Relaxed structures from a DFT study of interstitial H near the interface of HfO2/SiO2 on Si(001)

They can include metastable forms and reference structures, such as a clean host or a free molecule. Learned potentials proposed many of the starting structures, and made any amorphous part.

A periodic cell (H5Hf33O130Si122, net moment 1 μB), relaxed in HSE06:
290
Lattice="10.8885 0 0 0 10.8885 0 1.0762 -0.3654 37.9438" pbc="T T T"
O 2.899 2.654 0.144
O 8.369 8.043 0.209
Si 4.061 3.793 0.286
Si 9.494 9.213 0.265
Si 1.627 1.672 0.408
Si 2.034 6.999 0.36
Si 4.142 9.33 0.415
Si 7.233 6.921 0.494
Si 7.535 1.743 0.564
Si 9.207 3.512 0.612
Si 0.278 8.089 1.534
Si 2.859 -0.012 1.604
Si 5.704 2.72 1.651
Si 3.051 5.4 1.699
Si 5.669 8.136 1.738
Si 8.508 10.846 1.7
Si 0.135 2.698 1.843
Si 8.336 5.323 1.789
Si 4.308 1.307 2.964
Si 9.824 6.725 2.98
Si 1.571 9.46 2.989
Si 7.073 9.506 3.036
Si 6.964 4.034 3.15
Si 1.597 4.089 3.053
Si 4.381 6.726 3.102
Si 9.821 1.22 3.172
Si 8.443 8.094 4.348
Si 8.39 2.629 4.416
Si 2.964 2.666 4.355
Si 0.252 5.415 4.42
Si 2.958 8.105 4.359
Si 5.668 10.842 4.366
Si 5.677 5.393 4.516
Si 0.291 10.762 4.473
Si 9.778 4.007 5.747
Si 4.333 9.451 5.733
Si 1.646 1.292 5.762
Si 7.027 1.282 5.759
Si 4.29 4.001 5.779
Si 1.619 6.759 5.755
Si 7.099 6.758 5.776
Si 9.775 9.419 5.774
Si 0.254 2.641 7.108
Si 5.678 2.647 7.104
Si 2.95 5.379 7.117
Si 8.435 5.364 7.122
Si 0.259 8.077 7.122
Si 5.711 8.107 7.116
Si 2.991 10.808 7.113
Si 8.404 10.803 7.095
Si 4.362 1.266 8.463
Si 9.765 1.271 8.458
Si 1.609 4.008 8.475
Si 7.046 3.996 8.455
Si 4.339 6.722 8.461
Si 9.805 6.716 8.477
Si 1.614 9.443 8.466
Si 7.083 9.454 8.489
Si 5.729 -0.066 9.834
Si 2.997 2.629 9.788
Si 8.386 2.62 9.816
Si 5.7 5.355 9.816
Si 11.135 5.354 9.839
Si 2.992 8.095 9.82
Si 8.462 8.084 9.831
Si 11.109 10.772 9.811
Si 1.619 1.248 11.085
Si 7.076 6.723 11.145
Si 7.071 1.261 11.246
Si 4.377 3.95 11.172
Si 9.725 3.999 11.153
Si 1.619 6.732 11.167
Si 4.379 9.457 11.166
Si 9.788 9.432 11.261
Si 11.098 2.567 12.383
Si 2.995 5.339 12.445
Si 2.996 -0.058 12.464
Si 8.382 5.371 12.538
Si 5.772 8.111 12.514
Si 5.723 2.628 12.617
Si 11.195 8.071 12.604
Si 8.374 10.75 12.648
Si 1.565 3.955 13.654
Si 4.424 6.663 13.709
Si 4.328 1.24 13.92
Si 9.825 1.235 13.868
Si 9.76 6.727 13.906
Si 1.765 9.431 13.887
Si 7.07 4.011 13.989
Si 7.025 9.393 14.095
Si 2.653 2.449 15.027
Si 10.976 5.098 15.024
Si 0.561 0.122 15.158
Si 8.78 2.869 15.162
Si 5.881 5.662 15.226
Si 5.202 10.389 15.257
Si 8.245 7.773 15.41
O 1.602 1.315 15.55
O 9.902 3.984 15.624
Si 3.316 8.905 15.613
O 7.058 6.694 15.676
H 3.779 7.518 15.864
H 0.871 5.72 16.113
O 3.026 3.292 16.364
O 8.218 2.141 16.513
H 5.644 0.012 16.585
O 5.091 5.396 16.63
O 11.033 10.378 16.617
O 8.856 8.056 16.916
O 2.5 9.232 17.005
Si 1.091 9.599 17.697
O 6.515 3.614 17.779
Si 2.582 3.394 17.913
Si 7.869 2.75 17.972
Si 5.32 4.667 18.049
O 10.045 5.941 17.977
O 1.079 4.028 18.065
Si 9.746 7.52 18.172
O 11.156 8.301 18.186
O 2.628 1.915 18.546
O 9.229 3.507 18.461
O 3.844 4.202 18.564
Si 10.506 4.523 18.634
O 7.383 1.612 18.989
O 1.496 10.446 18.997
O 5.926 5.585 19.24
Si 1.953 0.96 19.642
O 8.977 7.775 19.61
O 6.684 10.156 19.978
O 11.454 1.69 20.073
O 10.692 4.768 20.207
Si 7.533 0.638 20.254
O 9.15 0.427 20.374
Si 6.34 5.264 20.776
O 2.903 0.726 20.914
Si 10.337 1.214 21.108
O 7.785 4.633 21.087
Si 9.165 8.06 21.201
Hf 5.968 8.887 21.29
O 5.231 4.254 21.427
O 6.324 6.746 21.459
O 10.312 9.038 21.579
O 7.098 1.252 21.673
O 3.209 5.855 21.665
Hf 9.682 4.57 21.826
O 4.117 8.325 21.886
O 9.919 2.53 22.012
O 7.817 8.624 22.025
O 9.294 6.663 22.07
O 1.518 7.805 22.134
O 2.815 3.248 22.208
Si 3.85 4.471 22.203
O 10.957 0.38 22.35
Si 2.975 7.285 22.364
O 5.381 10.345 22.577
Hf 3.104 1.136 22.831
O 11.249 4.91 23.15
Hf 11.536 9.33 23.111
Hf 7.536 6.709 23.304
O 2.544 10.05 23.287
Hf 6.544 0.92 23.552
O 4.873 2.036 23.598
O 1.528 1.91 23.733
O 6.432 5.091 23.819
O 3.803 4.711 23.854
O 8.816 4.94 23.94
Hf 10.383 1.627 24
O 3.304 7.306 24.037
O 5.844 7.684 24.03
O 8.353 2.044 24.061
Hf 4.401 9.271 24.11
Hf 1.806 3.921 24.179
O 11.419 7.911 24.643
O 10.605 -0.215 24.739
Hf 10.384 6.115 24.725
O 8.677 7.504 24.777
O 6.181 10.219 24.898
Hf 7.459 3.688 25.017
Hf 5.013 6.003 24.991
O 3.676 0.421 25.061
O 10.966 3.166 25.273
O 1.337 5.571 25.459
O 6.528 1.74 25.563
Hf 4.509 2.265 25.739
O 2.68 3.086 25.889
O 5.551 4.087 25.927
Hf 2.12 7.395 25.995
O 3.678 8.853 26.015
O 6.667 6.328 26.333
O 3.719 6.106 26.502
O 8.573 9.826 26.523
O 9.749 6.063 26.604
Hf 6.784 -0.191 26.762
O 1.425 0.838 26.848
Hf 8.264 7.64 26.782
Hf 10.492 10.483 26.787
O 7.954 3.812 26.912
O 1.247 9.181 26.87
Hf 2.986 10.535 26.911
O 9.899 1.517 27.024
Hf 0.909 2.776 27.158
O 4.66 0.937 27.356
O 6.477 8.868 27.562
Hf 6.479 4.968 27.898
O 9.94 7.991 28.025
O 1.912 6.966 28.061
O 7.24 1.183 28.191
O 10.355 3.969 28.202
O 2.215 3.846 28.314
Hf 8.844 2.549 28.375
O 4.886 3.704 28.447
Hf 3.338 5.535 28.48
O 7.991 6.225 28.549
Hf 9.923 5.912 28.742
O 5.185 6.438 28.841
O 2.743 9.772 28.868
O 10.598 10.385 28.866
Hf 11.689 8.562 28.972
Hf 5.576 1.923 29.207
O 0.907 1.921 29.354
O 7.275 3.513 29.411
Hf 5.75 8.373 29.392
O 5.385 10.519 29.647
O 3.712 1.547 29.9
O 11.04 6.979 30.105
Hf 2.347 3.019 30.192
O 9.25 1.915 30.26
O 2.887 5.149 30.368
O 7.357 8.24 30.38
Hf 3.589 10.403 30.52
Hf 10.879 0.533 30.577
O 9.525 4.68 30.769
O 4.394 8.517 30.892
O 0.883 9.396 30.878
O 5.843 2.521 31.244
Hf 7.915 3.274 31.398
O 1.927 0.877 31.602
O 1.058 3.723 31.655
Si 7.701 8.44 31.942
Si 10.575 4.523 31.974
O 3.506 3.424 32.053
O 7.063 4.952 32.093
Hf 11.15 7.895 32.135
O 9.162 7.884 32.196
O 9.869 0.128 32.264
O 2.391 7.245 32.256
O 7.452 9.987 32.309
Hf 2.51 5.22 32.449
Si 4.816 2.623 32.51
O 7.81 1.739 32.632
O 11.234 5.843 32.611
O 3.198 9.866 32.694
O 6.504 7.622 32.768
Si 8.403 0.277 32.915
O 4.231 1.145 32.869
O 4.729 5.985 32.947
Si 2.725 0.497 32.987
Hf 4.048 7.983 32.961
O 9.79 3.604 33.09
Si 6.375 5.971 33.102
O 5.421 3.314 33.854
O 11.181 8.718 33.938
O 1.91 0.79 34.31
O 2.441 5.218 34.406
O 8.269 0.076 34.535
O 7.186 5.859 34.513
Si 9.996 3.437 34.747
O 3.415 7.634 34.817
O 11.518 2.884 35.103
O 3.49 2.52 35.342
O 8.807 2.501 35.268
O 9.631 4.905 35.299
O 9.263 7.455 35.255
Si 5.114 2.778 35.377
Si 2.45 6.461 35.433
Si 10.757 8.128 35.367
O 6.211 1.562 35.508
Si 1.959 1.944 35.456
Si 8.484 6.055 35.481
Si 7.822 1.239 35.558
O 11.833 6.979 35.727
O 5.447 3.765 36.631
O 10.812 9.195 36.619
O 1.885 1.228 36.907
O 2.878 5.874 36.887
O 7.864 5.975 36.978
O 8.16 0.765 37.053
H 5.867 9.535 37.149
H 10.757 3.569 37.224
O 4.138 7.83 37.891

A periodic cell (H5Hf33O130Si122, charge -1), relaxed in HSE06:
290
Lattice="10.8885 0 0 0 10.8885 0 1.0762 -0.3654 37.9438" pbc="T T T"
O 2.88 2.703 0.135
O 8.347 8.091 0.191
Si 4.051 3.833 0.285
Si 9.483 9.251 0.259
Si 1.618 1.712 0.419
Si 2.026 7.042 0.368
Si 4.126 9.374 0.421
Si 7.222 6.961 0.496
Si 7.526 1.783 0.574
Si 9.196 3.557 0.615
Si 0.266 8.136 1.538
Si 2.851 0.036 1.616
Si 8.505 0.001 1.706
Si 5.693 2.767 1.654
Si 3.047 5.448 1.706
Si 5.657 8.182 1.741
Si 0.126 2.748 1.848
Si 8.329 5.372 1.793
Si 4.295 1.363 2.975
Si 9.81 6.78 2.989
Si 1.554 9.514 2.997
Si 7.061 9.557 3.041
Si 1.586 4.144 3.061
Si 4.368 6.783 3.116
Si 9.809 1.275 3.183
Si 6.95 4.089 3.154
Si 5.658 0.012 4.374
Si 2.953 2.726 4.368
Si 8.377 2.69 4.426
Si 0.241 5.475 4.429
Si 2.943 8.17 4.375
Si 8.432 8.152 4.36
Si 5.669 5.452 4.527
Si 0.281 10.822 4.487
Si 4.316 9.526 5.75
Si 7.011 1.347 5.77
Si 1.633 1.358 5.778
Si 4.277 4.065 5.793
Si 9.762 4.074 5.76
Si 1.601 6.826 5.77
Si 7.086 6.821 5.792
Si 9.762 9.482 5.787
Si 2.982 0.001 7.142
Si 8.39 -0.018 7.104
Si 0.243 2.715 7.121
Si 5.665 2.712 7.123
Si 8.425 5.435 7.145
Si 2.939 5.452 7.128
Si 0.243 8.146 7.144
Si 5.693 8.177 7.125
Si 9.749 1.345 8.463
Si 4.344 1.359 8.507
Si 1.594 4.092 8.488
Si 7.03 4.067 8.475
Si 4.323 6.799 8.476
Si 9.785 6.793 8.51
Si 1.605 9.515 8.483
Si 7.059 9.529 8.495
Si 11.094 -0.035 9.814
Si 2.983 2.748 9.831
Si 8.376 2.693 9.831
Si 5.685 5.435 9.832
Si 2.982 8.169 9.846
Si 5.713 0.001 9.856
Si 11.136 5.439 9.867
Si 8.425 8.167 9.852
Si 1.607 1.332 11.086
Si 4.348 4.094 11.235
Si 9.722 4.072 11.163
Si 1.608 6.823 11.212
Si 7.042 6.806 11.175
Si 4.375 9.521 11.201
Si 7.056 1.336 11.259
Si 9.766 9.517 11.257
Si 11.094 2.644 12.4
Si 2.963 0.011 12.456
Si 8.383 5.456 12.535
Si 5.7 2.712 12.611
Si 3.012 5.516 12.566
Si 5.732 8.154 12.584
Si 11.19 8.206 12.61
Si 8.371 -0.058 12.659
Si 1.561 4.045 13.666
Si 4.307 1.309 13.896
Si 9.822 1.31 13.89
Si 9.764 6.824 13.895
Si 1.797 9.496 13.911
Si 7.051 4.099 13.962
Si 4.298 6.931 13.986
Si 7.022 9.474 14.102
Si 2.638 2.508 15.022
Si 10.955 5.178 15.021
Si 0.58 0.163 15.133
Si 8.754 2.96 15.133
Si 5.876 5.735 15.22
Si 5.137 10.416 15.189
Si 8.237 7.835 15.411
Si 3.523 8.626 15.545
O 1.583 1.387 15.561
O 9.864 4.077 15.627
O 7.095 6.715 15.692
H 0.838 5.788 16.125
O 3.029 3.338 16.371
H 5.547 0.036 16.533
O 8.172 2.226 16.477
O 5.169 5.329 16.637
H 4.481 8.064 16.592
O 11.094 10.361 16.586
O 2.277 8.665 16.702
O 8.847 8.099 16.932
Si 1.158 9.438 17.541
Si 2.574 3.428 17.91
O 6.463 3.524 17.948
Si 7.869 2.732 17.974
O 10.031 5.973 18
O 1.061 4.039 18.064
Si 5.315 4.651 18.072
Si 9.711 7.551 18.19
O 11.081 8.381 18.301
O 9.214 3.52 18.465
O 2.646 1.962 18.566
O 3.817 4.252 18.582
Si 10.49 4.541 18.616
O 1.882 10.329 18.695
O 7.517 1.499 18.937
O 5.926 5.589 19.257
Si 2.021 0.825 19.498
O 8.917 7.747 19.636
O 11.419 1.36 19.898
O 6.658 10.1 19.967
Si 7.527 0.569 20.233
O 10.687 4.753 20.202
O 9.112 0.266 20.48
O 2.892 0.639 20.848
Si 6.345 5.206 20.77
Si 10.37 1.067 21.055
O 7.784 4.561 21.087
Si 9.145 8.001 21.218
Hf 5.968 8.807 21.255
O 5.238 4.187 21.416
O 6.329 6.672 21.49
O 7.04 1.241 21.615
O 10.3 8.96 21.627
O 3.211 5.79 21.664
Hf 9.681 4.489 21.799
O 9.998 2.437 21.916
O 4.13 8.256 21.905
O 7.798 8.565 22.045
O 9.281 6.592 22.075
O 1.528 7.74 22.137
O 2.809 3.184 22.168
Si 3.852 4.399 22.18
O 11.041 0.307 22.324
Si 2.983 7.216 22.367
O 5.402 10.266 22.554
Hf 3.091 1.065 22.75
O 11.241 4.832 23.142
Hf 0.666 9.263 23.114
Hf 7.532 6.64 23.31
O 2.568 9.99 23.273
Hf 6.546 0.866 23.495
O 4.853 1.948 23.555
O 1.555 1.851 23.722
O 3.81 4.624 23.839
O 6.432 5.015 23.825
Hf 10.407 1.571 23.941
O 8.817 4.879 23.946
O 8.373 1.995 24.003
O 3.306 7.228 24.041
O 5.843 7.61 24.056
Hf 4.419 9.207 24.1
Hf 1.811 3.859 24.163
O 11.426 7.854 24.649
Hf 10.387 6.057 24.71
O 10.611 10.636 24.725
O 8.684 7.451 24.774
O 6.19 10.17 24.876
Hf 7.468 3.621 25.008
Hf 5.007 5.929 24.989
O 3.683 0.349 25.07
O 10.972 3.087 25.255
O 1.337 5.508 25.446
O 6.536 1.691 25.512
Hf 4.502 2.2 25.689
O 2.683 3.032 25.884
O 5.552 4.021 25.937
Hf 2.123 7.337 25.994
O 3.678 8.791 26.009
O 6.666 6.281 26.332
O 3.718 6.042 26.503
O 8.584 9.782 26.509
O 9.756 6.016 26.595
Hf 6.801 -0.226 26.731
Hf 8.271 7.592 26.769
Hf 10.503 10.444 26.775
O 1.434 0.789 26.853
O 7.956 3.765 26.906
O 1.254 9.138 26.864
Hf 2.998 10.484 26.9
O 9.907 1.471 27.037
Hf 0.914 2.728 27.147
O 4.664 0.919 27.343
O 6.476 8.846 27.552
Hf 6.483 4.929 27.894
O 9.947 7.948 28.012
O 1.912 6.918 28.058
O 7.235 1.153 28.168
O 10.36 3.928 28.193
O 2.215 3.804 28.313
Hf 8.848 2.51 28.37
O 4.882 3.699 28.481
Hf 3.351 5.489 28.486
O 8.001 6.183 28.544
Hf 9.934 5.873 28.731
O 5.19 6.418 28.839
O 2.753 9.726 28.866
O 10.6 10.342 28.86
Hf 11.695 8.524 28.965
Hf 5.571 1.89 29.194
O 0.904 1.883 29.358
O 7.277 3.475 29.405
Hf 5.748 8.354 29.382
O 5.381 10.501 29.647
O 3.707 1.519 29.894
O 11.041 6.948 30.1
Hf 2.341 2.987 30.193
O 9.246 1.876 30.257
O 2.872 5.121 30.371
O 7.358 8.232 30.369
Hf 3.583 10.378 30.518
Hf 10.875 0.497 30.573
O 9.529 4.646 30.761
O 4.399 8.497 30.891
O 0.889 9.366 30.873
O 5.841 2.493 31.239
Hf 7.912 3.247 31.392
O 1.926 0.85 31.602
O 1.056 3.691 31.663
Si 7.704 8.419 31.934
Si 10.574 4.496 31.971
O 3.506 3.4 32.051
O 7.064 4.927 32.088
Hf 11.152 7.87 32.132
O 9.163 7.857 32.182
O 9.87 0.105 32.269
O 2.392 7.219 32.252
O 7.458 9.961 32.321
Si 4.817 2.6 32.508
Hf 2.508 5.194 32.455
O 7.81 1.715 32.628
O 11.235 5.818 32.606
O 3.197 9.845 32.694
O 6.505 7.597 32.754
Si 8.405 0.256 32.924
O 4.231 1.123 32.869
O 4.731 5.962 32.946
Si 2.725 0.477 32.99
Hf 4.05 7.961 32.955
O 9.781 3.592 33.09
Si 6.378 5.948 33.098
O 5.422 3.3 33.847
O 11.177 8.71 33.925
O 1.912 0.781 34.312
O 2.441 5.218 34.413
O 8.264 0.072 34.545
O 7.188 5.847 34.509
Si 9.991 3.435 34.749
O 3.415 7.631 34.809
O 11.514 2.878 35.094
O 9.261 7.455 35.242
O 3.486 2.52 35.33
O 8.798 2.501 35.261
O 9.628 4.905 35.296
Si 5.111 2.78 35.379
Si 2.448 6.465 35.438
Si 10.753 8.134 35.362
O 6.205 1.563 35.511
Si 1.957 1.941 35.456
Si 8.483 6.057 35.483
Si 7.817 1.24 35.566
O 11.829 6.984 35.717
O 5.441 3.782 36.619
O 10.809 9.21 36.603
O 1.881 1.242 36.911
O 2.877 5.902 36.897
O 7.862 5.997 36.977
O 8.157 0.785 37.064
H 10.74 3.606 37.221
H 5.848 9.58 37.152
O 4.121 7.877 37.884
